Relaxed structures from a DFT study of CHCCH adsorbed on Mo(110)

They can include metastable forms and reference structures, such as a clean host or a free molecule. Learned potentials proposed many of the starting structures, and made any amorphous part.

A slab (C3H2Mo64), relaxed in rev-vdW-DF2 with the first 32 atoms held:
69
Lattice="10.9074 0 0 -3.6358 10.2836 0 0 0 22.5" pbc="T T F"
Mo 0 0 6
Mo 2.727 0 6
Mo 5.454 0 6
Mo 8.181 0 6
Mo -0.909 2.571 6
Mo 1.818 2.571 6
Mo 4.545 2.571 6
Mo 7.272 2.571 6
Mo -1.818 5.142 6
Mo 0.909 5.142 6
Mo 3.636 5.142 6
Mo 6.363 5.142 6
Mo -2.727 7.713 6
Mo 0 7.713 6
Mo 2.727 7.713 6
Mo 5.454 7.713 6
Mo 0.909 1.285 8.226
Mo 3.636 1.285 8.226
Mo 6.363 1.285 8.226
Mo 9.089 1.285 8.226
Mo 0 3.856 8.226
Mo 2.727 3.856 8.226
Mo 5.454 3.856 8.226
Mo 8.181 3.856 8.226
Mo -0.909 6.427 8.226
Mo 1.818 6.427 8.226
Mo 4.545 6.427 8.226
Mo 7.272 6.427 8.226
Mo -1.818 8.998 8.226
Mo 0.909 8.998 8.226
Mo 3.636 8.998 8.226
Mo 6.363 8.998 8.226
Mo 9.082 5.117 10.436
Mo 2.742 7.727 10.439
Mo 5.459 7.72 10.447
Mo 5.466 0.003 10.454
Mo 8.186 0.005 10.462
Mo 10.904 0.006 10.452
Mo -0.903 2.561 10.455
Mo 1.815 2.57 10.47
Mo 4.546 2.565 10.459
Mo 7.268 2.562 10.466
Mo 0.891 5.147 10.495
Mo 3.646 5.136 10.454
Mo 6.359 5.141 10.454
Mo 0.01 7.718 10.485
Mo 8.172 7.716 10.47
Mo -0.899 10.276 10.487
Mo 6.34 1.245 12.592
Mo 0.913 1.334 12.61
Mo 3.633 1.275 12.608
Mo 9.116 1.315 12.594
Mo 2.818 3.797 12.607
Mo 5.47 3.85 12.611
Mo 8.19 3.861 12.57
Mo 4.548 6.413 12.608
Mo 7.21 6.445 12.612
Mo 3.636 8.983 12.582
Mo 6.371 9.009 12.608
Mo 0.061 3.926 12.685
Mo -1.066 6.427 12.659
Mo 1.936 6.358 12.659
Mo 0.889 8.925 12.701
Mo -1.873 9.068 12.655
C 0.43 7.116 13.998
C 0.45 5.663 14.141
C -0.609 8.106 14.175
H 0.381 5.201 15.138
H -1.044 8.257 15.176

A slab (C3H2Mo64), relaxed in rev-vdW-DF2 with the first 32 atoms held:
69
Lattice="10.9074 0 0 -3.6358 10.2836 0 0 0 22.5" pbc="T T F"
Mo 0 0 6
Mo 2.727 0 6
Mo 5.454 0 6
Mo 8.181 0 6
Mo -0.909 2.571 6
Mo 1.818 2.571 6
Mo 4.545 2.571 6
Mo 7.272 2.571 6
Mo -1.818 5.142 6
Mo 0.909 5.142 6
Mo 3.636 5.142 6
Mo 6.363 5.142 6
Mo -2.727 7.713 6
Mo 0 7.713 6
Mo 2.727 7.713 6
Mo 5.454 7.713 6
Mo 0.909 1.285 8.226
Mo 3.636 1.285 8.226
Mo 6.363 1.285 8.226
Mo 9.089 1.285 8.226
Mo 0 3.856 8.226
Mo 2.727 3.856 8.226
Mo 5.454 3.856 8.226
Mo 8.181 3.856 8.226
Mo -0.909 6.427 8.226
Mo 1.818 6.427 8.226
Mo 4.545 6.427 8.226
Mo 7.272 6.427 8.226
Mo -1.818 8.998 8.226
Mo 0.909 8.998 8.226
Mo 3.636 8.998 8.226
Mo 6.363 8.998 8.226
Mo -0.902 2.596 10.436
Mo -0.914 10.277 10.447
Mo 1.803 10.269 10.439
Mo 1.821 2.572 10.454
Mo 4.535 2.577 10.454
Mo 7.289 2.566 10.496
Mo 3.635 5.148 10.459
Mo 6.365 5.143 10.47
Mo 0.912 5.151 10.466
Mo 9.083 5.152 10.455
Mo -2.723 7.706 10.453
Mo -0.005 7.708 10.462
Mo 2.714 7.709 10.454
Mo 5.444 7.72 10.487
Mo -3.627 10.28 10.469
Mo 4.535 10.279 10.484
Mo 0.971 1.268 12.613
Mo 3.633 1.3 12.609
Mo -0.01 3.852 12.57
Mo 2.71 3.864 12.61
Mo 5.361 3.917 12.607
Mo -0.936 6.397 12.594
Mo 4.547 6.439 12.609
Mo 7.267 6.379 12.61
Mo 1.84 6.468 12.591
Mo -1.826 8.987 12.608
Mo 0.909 9.014 12.582
Mo 9.247 1.284 12.659
Mo 6.243 1.355 12.659
Mo 8.119 3.786 12.686
Mo 6.418 8.929 12.655
Mo 3.656 9.072 12.7
C 7.751 0.597 13.996
C 7.732 2.05 14.14
C 5.152 9.889 14.175
H 7.803 2.509 15.139
H 5.582 9.735 15.178
